Relaxed structures from a DFT study of an O vacancy near the interface of amorphous Al2O3 on amorphous InGaZn4O7

They can include metastable forms and reference structures, such as a clean host or a free molecule. Learned potentials proposed many of the starting structures, and made any amorphous part.

A periodic cell (Al52Ga11In11O154Zn44), relaxed in r2SCAN:
272
Lattice="11 0 0 0 11 0 0 0 25.5228" pbc="T T T"
Zn 3.556 4.395 0.046
Al 3.611 1.351 0.051
Zn 0.547 1.331 0.211
O 5.507 3.889 0.171
O 8.552 7.751 0.172
Al 10.673 4.579 0.351
Zn 2.239 6.967 0.374
Zn 10.507 7.903 0.445
Zn 5.078 8.633 0.381
Ga 6.635 0.499 0.514
O 6.993 9.728 0.581
In 7.551 5.814 0.665
O 3.196 8.839 0.789
Zn 8.612 2.3 1.429
O 2.985 5.601 1.442
O 6.002 7.196 1.431
O 3.948 1.868 1.71
O 10.419 1.555 1.842
O 6.865 1.364 2.122
O 7.755 3.981 2.069
O 10.847 4.472 2.143
O 0.865 7.601 2.093
In 7.742 8.451 2.122
In 5.694 3.194 2.278
Zn 4.454 6.518 2.389
Zn 1.348 5.7 2.587
O 8.688 6.599 2.567
Zn 2.357 8.895 2.633
Zn 10.725 10.894 2.81
O 9.538 9.364 2.957
O 1.674 10.677 3.044
Ga 3.048 0.951 3.062
Zn 0.333 2.777 3.171
O 4.867 4.877 3.33
Zn 10.481 7.683 3.535
In 8.945 4.818 3.642
O 3.793 7.909 3.627
O 6.949 9.581 3.657
O 2.16 2.433 3.812
O 4.405 10.981 3.827
Zn 6.313 0.619 3.852
O 5.484 2.511 4.392
Zn 5.26 8.957 4.449
O 1.951 5.463 4.45
Ga 8.648 10.015 4.605
O 10.204 3.366 4.712
In 3.428 3.843 4.679
O 10.287 0.163 4.8
Zn 5.739 5.755 4.838
O 0.926 8.373 4.85
O 9.957 6.302 5.043
Zn 2.608 7.3 5.084
Zn 1.022 10.319 5.24
O 7.566 5.017 5.278
O 7.671 0.44 5.355
O 6.356 7.386 5.576
Zn 4.316 0.541 5.701
In 0.383 4.823 5.757
O 8.926 8.639 5.8
Zn 9.445 1.578 5.913
Ga 8.133 6.862 5.918
O 4.653 4.665 6.104
O 2.462 0.252 6.179
In 6.462 3.243 6.18
O 5.067 9.764 6.214
In 10.758 7.947 6.607
O 1.853 3.586 6.658
O 3.278 7.728 6.837
Zn 6.658 10.799 6.914
O 5.419 1.464 7.048
Zn 1.545 1.657 7.022
O 8.217 2.475 7.138
Zn 5.375 8.157 7.253
O 0.595 6.167 7.432
O 0.792 9.517 7.435
Zn 2.858 9.608 7.4
O 10.73 1.493 7.589
O 8.758 6.892 7.737
Zn 4.697 5.123 7.986
O 6.265 4.041 8.212
Zn 2.368 6.797 8.229
O 6.777 9.61 8.428
Zn 9.723 2.876 8.534
Ga 2 3.84 8.521
O 5.612 6.762 8.546
Zn 4.258 1.188 8.58
Zn 0.076 10.848 8.63
Zn 7.008 2.346 8.781
O 2.588 2.125 8.894
Zn 7.316 5.628 8.852
Zn 10.26 5.728 8.942
O 3.875 10.302 8.926
O 3.134 5.13 9.137
In 8.37 8.507 9.165
O 8.809 4.475 9.336
O 0.415 4.013 9.404
O 9.544 10.145 9.684
O 2.369 7.743 9.85
O 5.709 1.396 9.938
O 8.577 2.045 10.061
Zn 5.714 10.227 10.071
O 10.441 7.155 10.245
O 1.189 10.976 10.249
O 7.545 7.074 10.43
Zn 5.54 7.281 10.405
In 2.867 9.614 10.692
Ga 8.579 0.376 10.81
In 2.164 1.705 10.982
Ga 1.087 7.272 11.048
Ga 8.438 3.68 11.096
Zn 3.484 5.116 11.228
O 6.618 3.912 11.344
O 4.784 8.844 11.257
O 7.203 10.348 11.334
Ga 5.43 2.478 11.391
Zn 0.428 4.408 11.361
Zn 10.81 10.002 11.403
O 3.728 3.193 11.53
Zn 8.996 6.947 11.74
O 3.495 0.318 11.824
O 9.621 4.938 11.828
O 1.716 5.778 12.033
O 4.958 6.141 11.953
O 1.203 8.818 12.041
O 9.79 0.432 12.178
O 0.741 2.676 12.154
O 9.407 8.649 12.647
Zn 6.491 5.306 12.774
O 8.462 2.646 12.876
Zn 4.758 7.843 12.991
Zn 7.752 9.583 13.015
O 5.655 1.62 13.127
Ga 10.197 1.993 13.125
Al 4.138 0.537 13.423
O 8.027 6.228 13.614
Zn 0.02 8.583 13.68
Zn 9.681 5.254 13.778
O 3.02 7.532 13.868
Zn 4.313 3.28 14.048
Al 1.994 6.084 14.018
Ga 7.127 2.42 14.115
Zn 1.585 2.695 14.147
O 6.373 8.312 14.116
O 2.725 4.447 14.234
O 0.207 6.656 14.183
O 3.213 1.672 14.298
O 6.189 4.074 14.332
O 4.245 9.979 14.334
O 0.239 1.228 14.381
O 10.53 3.701 14.39
O 7.24 10.625 14.61
O 1.243 9.605 14.845
Al 2.87 8.914 14.936
Al 7.628 7.315 14.976
Al 5.809 9.76 15.253
Al 0.388 0.003 15.542
O 7.818 1.873 15.758
O 9.171 7.798 15.842
Al 8.166 0.16 15.983
O 4.348 5.723 16.013
O 1.779 6.05 15.974
Al 0.106 6.747 16.022
O 9.751 10.397 15.957
Al 10.751 3.771 16.113
Al 2.957 4.459 16.143
Al 5.892 4.783 16.053
O 4.581 3.266 16.155
O 6.878 6.372 16.244
O 1.492 3.269 16.255
O 5.331 0.163 16.546
O 10.075 5.402 16.569
O 3.158 8.419 16.593
O 6.378 8.9 16.702
O 0.917 0.546 17.047
O 7.375 4.136 16.979
Al 9.931 8.936 16.979
Al 4.828 1.788 17.09
O 9.851 2.846 17.244
Al 3.478 6.533 17.399
Al 1.616 2.011 17.528
Al 7.953 2.515 17.524
Al 8.507 5.379 17.521
O 7.745 0.029 17.727
Al 6.416 7.476 17.814
Al 1.838 8.672 17.789
O 3.281 1.536 17.934
O 3.048 4.757 17.925
Al 6.088 10.258 17.976
O 6.152 2.321 18.2
O 4.99 6.6 18.44
O 7.756 6.596 18.587
O 2.336 7.212 18.598
O 9.514 9.427 18.651
O 2.191 10.03 18.835
O 1.087 2.947 18.924
O 8.774 1.908 19.106
Al 10.185 3.08 19.1
O 9.155 4.579 19.078
O 6.001 8.835 19.087
Al 8.942 0.143 19.237
Al 3.313 0.333 19.24
O 5.074 0.125 19.321
Al 2.494 4.197 19.479
Al 5.724 3.094 19.709
O 6.432 4.69 20.044
O 3.927 3.112 20.096
O 1.115 5.299 20.072
Al 8.172 5.617 20.15
Al 5.174 5.935 20.072
Al 9.987 8.499 20.068
O 0.711 8.41 20.172
O 10.665 0.258 20.264
Al 1.999 6.97 20.327
Al 1.169 10.144 20.424
O 9.329 6.986 20.471
O 3.549 5.586 20.626
Al 5.035 8.645 20.566
O 7.749 10.805 20.552
O 2.441 0.417 20.788
Al 6.094 0.342 20.852
O 10.516 3.036 20.942
O 3.301 8.337 20.969
O 5.891 2.065 21.139
O 5.843 7.155 21.188
Al 0.555 4.366 21.427
O 9.503 9.186 21.645
Al 10.73 1.436 21.671
O 5.292 9.984 21.663
Al 4.245 2.631 21.839
O 2.174 3.765 22.047
O 8.355 5.54 22.026
O 1.82 6.643 22.142
Al 9.016 7.291 22.194
Al 8.393 10.486 22.228
O 0.938 10.071 22.367
O 9.223 1.13 22.527
Al 3.27 5.337 22.506
Al 2.34 0.32 22.582
Al 2.962 8.071 22.747
O 3.95 1.15 22.772
O 4.702 4.084 22.81
O 1.057 1.619 22.935
O 6.828 0.322 23.002
O 10.774 4.813 22.971
O 7.621 7.933 23.01
Al 5.962 7.216 23.083
O 4.198 6.828 23.158
Al 8.942 4.577 23.345
O 10.424 7.493 23.281
O 7.539 3.375 23.403
Al 10.604 9.31 23.38
Al 5.06 10.567 23.389
O 3.247 9.847 23.49
Al 7.89 1.657 23.56
Al 0.809 6.358 23.664
Al 1.635 3.264 23.777
O 8.952 9.947 23.898
Al 6.025 4.214 24
O 2.268 5.091 24.093
O 5.743 8.866 24.097
O 6.521 5.877 24.211
O 1.93 7.865 24.231
Al 7.689 8.887 24.557
O 3.014 2.738 24.763
Al 2.112 9.569 25.017
O 5.039 0.415 25.089
O 0.386 3.158 25.113
O 9.063 4.731 25.13
O 0.287 9.538 25.095
O 8.013 1.472 25.286
O 0.333 6.147 25.434
O 2.167 0.321 25.514

A periodic cell (Al52Ga11In11O154Zn44, charge +1, net moment 1 μB), relaxed in r2SCAN:
272
Lattice="11 0 0 0 11 0 0 0 25.5228" pbc="T T T"
Al 3.622 1.372 0.04
Zn 3.568 4.418 0.055
Zn 0.556 1.354 0.212
O 5.526 3.926 0.171
O 8.554 7.754 0.167
Al 10.671 4.6 0.365
Zn 2.229 6.99 0.395
Zn 5.083 8.642 0.391
Ga 6.642 0.503 0.521
Zn 10.505 7.913 0.462
O 6.999 9.733 0.586
In 7.547 5.815 0.67
O 3.201 8.857 0.794
Zn 8.62 2.307 1.42
O 2.987 5.616 1.446
O 6.006 7.202 1.43
O 3.958 1.879 1.701
O 10.424 1.563 1.837
O 6.877 1.372 2.123
O 7.763 3.984 2.068
O 0.875 7.609 2.093
In 7.747 8.453 2.126
O 10.845 4.486 2.155
In 5.704 3.2 2.278
Zn 4.461 6.524 2.391
Zn 1.355 5.705 2.595
O 8.694 6.603 2.562
Zn 2.364 8.904 2.647
Zn 10.73 10.899 2.804
O 9.546 9.366 2.955
O 1.681 10.691 3.03
Ga 3.059 0.959 3.054
Zn 0.34 2.781 3.171
O 4.88 4.882 3.326
Zn 10.491 7.689 3.535
In 8.956 4.822 3.639
O 3.801 7.913 3.628
O 6.957 9.581 3.662
Zn 6.327 0.616 3.845
O 2.169 2.44 3.807
O 4.416 10.983 3.814
O 5.479 2.508 4.394
Zn 5.261 8.97 4.447
O 1.96 5.465 4.454
Ga 8.661 10.014 4.607
O 10.213 3.368 4.716
In 3.439 3.849 4.669
O 10.299 0.165 4.796
Zn 5.75 5.767 4.832
O 0.946 8.382 4.84
O 9.97 6.31 5.041
Zn 2.622 7.296 5.085
Zn 1.038 10.329 5.234
O 7.575 5.024 5.272
O 7.679 0.438 5.352
O 6.371 7.396 5.576
Zn 4.335 0.57 5.681
In 0.39 4.827 5.758
O 8.941 8.644 5.81
Zn 9.45 1.584 5.897
Ga 8.146 6.865 5.917
O 4.662 4.674 6.095
O 2.482 0.272 6.168
In 6.47 3.255 6.169
O 5.046 9.77 6.218
In 10.781 7.955 6.597
O 1.859 3.59 6.664
O 3.292 7.717 6.838
Zn 6.66 10.791 6.901
Zn 1.543 1.666 6.999
O 5.436 1.466 7.05
O 8.223 2.478 7.123
Zn 5.39 8.149 7.242
O 0.6 6.173 7.438
O 0.825 9.518 7.424
Zn 2.904 9.615 7.361
O 10.738 1.49 7.584
O 8.758 6.879 7.739
Zn 4.699 5.126 7.974
O 6.262 4.035 8.208
Zn 2.371 6.807 8.232
O 6.787 9.599 8.413
Zn 9.72 2.872 8.511
Ga 2 3.843 8.522
O 5.615 6.76 8.546
Zn 4.252 1.19 8.561
Zn 0.088 10.842 8.609
Zn 6.996 2.326 8.75
Zn 7.316 5.619 8.839
O 2.602 2.138 8.919
Zn 10.259 5.725 8.937
O 3.885 10.302 8.923
O 3.141 5.13 9.138
In 8.372 8.491 9.16
O 8.81 4.462 9.319
O 0.418 4.012 9.408
O 9.562 10.124 9.679
O 5.7 1.389 9.928
O 2.364 7.74 9.863
O 8.573 2.022 10.038
Zn 5.707 10.217 10.039
O 1.198 10.977 10.239
O 10.433 7.142 10.262
O 7.545 7.06 10.432
Zn 5.546 7.284 10.399
In 2.87 9.613 10.676
Ga 8.571 0.352 10.777
In 2.169 1.706 10.987
Ga 8.432 3.654 11.06
Ga 1.08 7.261 11.051
Zn 3.489 5.119 11.19
O 6.619 3.895 11.334
O 4.78 8.841 11.26
O 7.194 10.326 11.301
Ga 5.434 2.462 11.379
Zn 0.431 4.386 11.358
Zn 10.836 10.026 11.379
O 3.742 3.201 11.607
Zn 8.992 6.923 11.742
O 3.473 0.304 11.841
O 9.614 4.902 11.804
O 4.95 6.14 11.945
O 1.726 5.76 12.018
O 1.174 8.813 12.055
O 9.753 0.387 12.178
O 0.731 2.65 12.167
Zn 6.472 5.29 12.749
O 9.329 8.589 12.731
O 8.456 2.628 12.867
Zn 4.742 7.835 12.98
Zn 7.722 9.609 12.999
O 5.649 1.599 13.109
Ga 10.185 1.938 13.124
Al 4.14 0.523 13.429
O 8.016 6.168 13.625
Zn 10.987 8.539 13.649
Zn 9.607 5.098 13.738
Zn 4.265 3.298 13.949
O 2.999 7.512 13.862
Al 1.961 6.065 13.985
Ga 7.096 2.422 14.086
O 0.146 6.561 14.077
O 6.354 8.289 14.145
Zn 1.569 2.632 14.155
O 0.257 1.118 14.344
O 3.224 1.662 14.316
O 6.147 4.068 14.312
O 2.665 4.431 14.261
O 10.491 3.591 14.405
O 4.224 9.962 14.351
O 7.186 10.642 14.589
Al 7.624 7.279 14.946
Al 2.856 8.877 14.938
O 1.165 9.454 14.965
Al 5.801 9.733 15.273
Al 0.35 10.935 15.551
O 7.771 1.901 15.744
Al 10.973 6.63 15.869
O 9.295 7.705 15.863
O 9.669 10.39 15.936
Al 8.094 0.199 15.964
Al 5.864 4.763 16.039
O 4.313 5.71 15.997
O 1.698 6.127 15.958
O 4.553 3.265 16.143
Al 10.706 3.679 16.126
Al 2.947 4.405 16.133
O 6.877 6.37 16.24
O 1.459 3.222 16.262
O 10.02 5.311 16.537
O 5.327 0.14 16.577
O 3.26 8.457 16.599
O 6.551 8.94 16.712
O 7.343 4.124 16.987
Al 9.716 8.99 16.994
O 0.911 0.468 17.054
Al 4.808 1.79 17.074
O 9.824 2.758 17.273
Al 3.471 6.487 17.398
Al 1.586 1.96 17.539
Al 8.466 5.364 17.521
Al 7.912 2.49 17.55
O 7.762 0.114 17.74
Al 6.409 7.488 17.807
O 3.271 1.552 17.934
O 2.998 4.755 17.908
Al 2.114 8.792 17.888
Al 6.107 10.309 18.019
O 6.119 2.328 18.195
O 4.995 6.572 18.413
O 7.762 6.625 18.577
O 2.356 7.242 18.589
O 9.484 9.443 18.667
O 1.068 2.927 18.924
O 2.312 10.13 18.917
O 5.913 8.848 19.046
Al 10.162 3.088 19.127
O 9.159 4.602 19.065
O 8.717 1.96 19.186
Al 8.945 0.201 19.283
Al 3.378 0.482 19.346
O 5.122 0.19 19.381
Al 2.476 4.181 19.476
Al 5.729 3.097 19.719
O 6.437 4.701 20.035
O 3.913 3.083 20.093
O 1.117 5.309 20.062
Al 8.187 5.641 20.15
Al 5.182 5.947 20.066
O 0.741 8.471 20.124
Al 10.014 8.53 20.082
O 10.669 0.292 20.259
Al 2.01 6.974 20.331
O 9.35 7.014 20.464
Al 1.193 10.198 20.461
O 3.552 5.589 20.608
Al 5.018 8.669 20.573
O 7.751 10.79 20.564
O 2.424 0.508 20.846
Al 6.124 0.375 20.945
O 10.522 3.062 20.957
O 3.29 8.346 20.967
O 5.897 2.107 21.172
O 5.847 7.18 21.166
Al 0.563 4.393 21.438
Al 10.738 1.464 21.692
O 9.536 9.21 21.654
O 5.277 9.993 21.678
Al 4.24 2.654 21.864
O 2.183 3.781 22.047
O 8.372 5.564 22.018
O 1.816 6.657 22.136
Al 9.028 7.31 22.194
Al 8.407 10.486 22.241
O 0.94 10.106 22.378
O 9.223 1.139 22.524
Al 3.276 5.354 22.508
Al 2.336 0.36 22.64
O 3.961 1.17 22.802
O 4.705 4.114 22.808
Al 2.962 8.086 22.753
O 6.824 0.344 22.964
O 1.046 1.654 22.969
O 10.781 4.833 22.979
O 7.625 7.971 22.985
O 4.205 6.848 23.14
Al 5.97 7.239 23.073
Al 8.945 4.601 23.349
O 10.431 7.51 23.283
O 7.545 3.398 23.395
Al 10.612 9.326 23.401
Al 5.051 10.564 23.407
Al 7.888 1.679 23.55
O 3.248 9.855 23.494
Al 0.814 6.375 23.676
Al 1.637 3.299 23.795
O 8.955 9.961 23.909
Al 6.033 4.242 23.996
O 2.273 5.116 24.091
O 5.749 8.876 24.102
O 6.539 5.903 24.191
O 1.935 7.876 24.234
Al 7.693 8.892 24.563
O 3.029 2.768 24.762
Al 2.117 9.579 25.027
O 5.048 0.42 25.092
O 0.4 3.187 25.134
O 9.065 4.744 25.133
O 0.293 9.547 25.107
O 8.004 1.483 25.273
O 0.334 6.163 25.44
O 2.174 0.345 25.47

A periodic cell (Al52Ga11In11O154Zn44, charge +1, net moment 1 μB), relaxed in r2SCAN:
272
Lattice="11 0 0 0 11 0 0 0 25.5228" pbc="T T T"
O 2.167 0.366 0.003
Zn 3.586 4.455 0.033
Al 3.613 1.398 0.059
Zn 0.548 1.384 0.205
O 5.559 3.994 0.167
O 8.532 7.755 0.15
Al 10.657 4.619 0.374
Zn 2.201 7 0.413
Zn 10.487 7.922 0.437
Zn 5.074 8.655 0.381
Ga 6.648 0.517 0.51
In 7.52 5.814 0.648
O 6.986 9.742 0.58
O 3.194 8.865 0.801
Zn 8.623 2.315 1.418
O 2.985 5.622 1.447
O 5.998 7.209 1.418
O 3.966 1.905 1.714
O 10.422 1.572 1.841
O 6.883 1.381 2.115
O 7.769 3.994 2.066
O 0.876 7.608 2.087
In 7.744 8.454 2.114
O 10.837 4.498 2.164
In 5.712 3.211 2.277
Zn 4.459 6.527 2.388
Zn 1.359 5.704 2.606
O 8.707 6.617 2.566
Zn 2.361 8.899 2.66
Zn 10.731 10.904 2.801
O 9.543 9.371 2.947
O 1.682 10.689 3.043
Ga 3.059 0.96 3.052
Zn 0.339 2.787 3.174
O 4.883 4.886 3.327
Zn 10.479 7.681 3.518
In 8.96 4.829 3.638
O 3.798 7.904 3.638
O 6.955 9.57 3.659
Zn 6.336 0.608 3.829
O 2.168 2.437 3.811
O 4.423 10.977 3.796
O 5.487 2.502 4.39
Zn 5.263 8.958 4.444
O 1.956 5.455 4.465
Ga 8.665 10.002 4.604
O 10.215 3.365 4.723
In 3.443 3.847 4.664
O 10.3 0.155 4.797
Zn 5.756 5.758 4.838
O 0.949 8.365 4.825
O 9.975 6.301 5.054
Zn 2.624 7.28 5.098
Zn 1.043 10.315 5.227
O 7.678 0.425 5.345
O 7.579 5.014 5.276
O 6.376 7.387 5.58
Zn 4.349 0.572 5.657
In 0.387 4.822 5.778
O 8.944 8.632 5.811
Zn 9.456 1.578 5.889
Ga 8.149 6.854 5.933
O 2.495 0.273 6.149
O 4.667 4.659 6.094
In 6.477 3.237 6.171
O 5.022 9.749 6.217
In 10.785 7.937 6.585
O 1.868 3.588 6.671
O 3.289 7.679 6.86
Zn 6.66 10.765 6.889
O 5.447 1.441 7.036
Zn 1.559 1.667 6.976
O 8.235 2.46 7.125
Zn 5.411 8.129 7.247
Zn 2.945 9.603 7.306
O 0.852 9.501 7.389
O 0.579 6.165 7.476
O 10.761 1.48 7.575
O 8.755 6.858 7.756
Zn 4.698 5.109 7.971
O 6.257 4.001 8.208
Zn 2.348 6.819 8.273
O 6.809 9.552 8.384
Zn 4.268 1.163 8.545
Zn 9.744 2.853 8.511
Ga 2.012 3.833 8.527
O 5.62 6.73 8.543
Zn 0.104 10.817 8.562
Zn 7.025 2.309 8.761
Zn 7.322 5.575 8.844
O 2.641 2.138 8.931
O 3.907 10.266 8.895
Zn 10.248 5.709 8.994
O 3.14 5.135 9.145
In 8.381 8.456 9.197
O 8.814 4.414 9.329
O 0.433 3.992 9.414
O 9.613 10.087 9.665
O 5.733 1.313 9.907
O 2.233 7.742 9.915
O 8.618 1.953 10.04
Zn 5.72 10.161 10.001
O 1.26 10.956 10.186
O 7.53 7.014 10.438
O 10.329 7.116 10.373
Zn 5.548 7.23 10.403
In 2.903 9.572 10.636
Ga 8.598 0.282 10.765
In 2.218 1.679 10.992
Ga 8.473 3.571 11.082
Ga 0.995 7.234 11.146
Zn 3.462 5.102 11.182
O 4.781 8.793 11.239
O 7.255 10.179 11.229
O 6.647 3.793 11.275
Zn 10.951 10.117 11.34
Ga 5.469 2.368 11.372
Zn 0.484 4.291 11.379
O 3.791 3.172 11.618
O 3.484 0.24 11.818
O 9.679 4.774 11.807
Zn 8.901 6.831 11.81
O 4.934 6.09 11.937
O 1.711 5.722 12.032
O 9.707 0.232 12.236
O 0.718 2.526 12.159
O 0.978 8.767 12.165
Zn 6.436 5.167 12.679
O 8.455 2.495 12.876
Zn 4.736 7.789 12.996
Zn 7.558 9.666 13.031
O 5.688 1.452 13.057
Ga 10.178 1.822 13.163
O 8.945 8.303 13.298
Al 4.141 0.465 13.42
O 8.011 5.946 13.484
Zn 9.706 5.041 13.739
Zn 10.82 8.508 13.746
Zn 4.22 3.302 13.811
O 2.979 7.52 13.828
Al 1.981 6.064 14.044
Ga 7.085 2.287 14.093
O 6.297 8.29 14.126
O 3.228 1.67 14.213
Zn 1.538 2.55 14.179
O 6.123 3.933 14.221
O 0.165 6.499 14.158
O 2.633 4.408 14.278
O 0.263 0.985 14.356
O 10.517 3.485 14.416
O 4.17 9.95 14.374
Al 7.81 7.319 14.613
O 7.09 10.606 14.693
Al 2.823 8.832 14.986
O 1.12 9.364 15.067
Al 5.709 9.639 15.353
Al 0.316 10.863 15.646
O 7.769 1.838 15.783
Al 5.934 4.744 15.884
O 4.342 5.617 15.909
O 6.853 6.371 15.866
O 9.236 7.605 15.875
O 1.824 6.304 16.005
Al 0.062 6.719 15.976
O 9.623 10.312 16.006
Al 8.045 0.12 16.053
O 4.605 3.189 16.09
Al 10.781 3.655 16.123
Al 3.082 4.261 16.117
O 1.518 3.189 16.254
O 3.565 8.427 16.537
O 5.239 0.117 16.636
O 10.209 5.292 16.572
O 7.449 4.191 16.871
O 6.467 8.906 16.872
Al 9.689 8.855 17.025
O 0.828 0.533 17.105
Al 4.849 1.798 17.115
Al 3.395 6.47 17.231
O 9.827 2.82 17.277
Al 6.482 7.203 17.387
Al 7.935 2.547 17.517
Al 8.672 5.295 17.51
Al 1.602 1.96 17.564
O 7.661 0.048 17.808
O 3.292 1.622 17.948
O 3.014 4.75 17.86
Al 5.981 10.317 18.071
O 6.164 2.462 18.175
O 5.087 6.535 18.233
Al 3.266 8.884 18.214
O 7.817 6.591 18.381
O 2.581 7.337 18.622
O 9.463 9.45 18.668
O 1.086 2.96 18.924
O 4.926 9.064 18.93
O 2.438 10.217 18.919
O 8.73 1.937 19.146
Al 10.186 3.055 19.134
O 9.193 4.59 19.105
Al 8.914 0.173 19.262
O 5.201 0.425 19.43
Al 3.42 0.644 19.425
Al 2.506 4.223 19.447
Al 5.753 3.155 19.736
Al 5.187 6.053 19.936
O 6.445 4.793 20.018
O 1.137 5.34 20.038
O 3.921 3.081 20.089
Al 8.171 5.66 20.106
O 0.733 8.465 20.147
Al 10.019 8.568 20.074
O 10.675 0.275 20.243
Al 1.968 7.031 20.294
O 9.232 7.093 20.407
Al 1.239 10.197 20.389
O 3.597 5.622 20.569
O 7.724 10.767 20.57
Al 4.825 8.766 20.66
O 2.38 0.58 20.864
Al 6.149 0.478 21.006
O 10.553 3.041 20.955
O 3.144 8.452 21.049
O 5.8 7.329 21.052
O 5.934 2.222 21.23
Al 0.591 4.389 21.411
Al 10.763 1.432 21.686
O 9.547 9.223 21.664
O 5.225 10.093 21.678
Al 4.225 2.709 21.881
O 2.215 3.792 22.035
O 8.401 5.585 21.994
O 1.81 6.645 22.126
Al 9.012 7.339 22.165
Al 8.405 10.488 22.241
O 0.927 10.143 22.383
O 9.226 1.14 22.508
Al 3.283 5.395 22.473
Al 2.315 0.387 22.647
O 3.95 1.208 22.801
O 4.7 4.164 22.82
Al 2.897 8.11 22.79
O 7.604 8.014 22.942
O 6.818 0.386 22.951
O 1.039 1.681 23.003
O 10.804 4.822 22.962
Al 5.954 7.293 23.034
O 4.199 6.906 23.089
Al 8.968 4.622 23.33
O 10.419 7.51 23.266
O 7.562 3.429 23.39
Al 10.607 9.339 23.384
Al 5.021 10.614 23.42
Al 7.902 1.707 23.537
O 3.224 9.893 23.531
Al 0.805 6.371 23.664
Al 1.638 3.329 23.798
O 8.941 9.971 23.911
Al 6.048 4.284 23.973
O 2.285 5.14 24.081
O 6.529 5.954 24.146
O 5.738 8.914 24.087
O 1.905 7.888 24.252
Al 7.677 8.903 24.551
O 3.03 2.793 24.773
O 5.043 0.457 25.097
O 0.403 3.219 25.146
O 9.061 4.771 25.119
O 0.276 9.564 25.106
Al 2.099 9.607 25.052
O 8.007 1.501 25.262
O 0.322 6.173 25.432
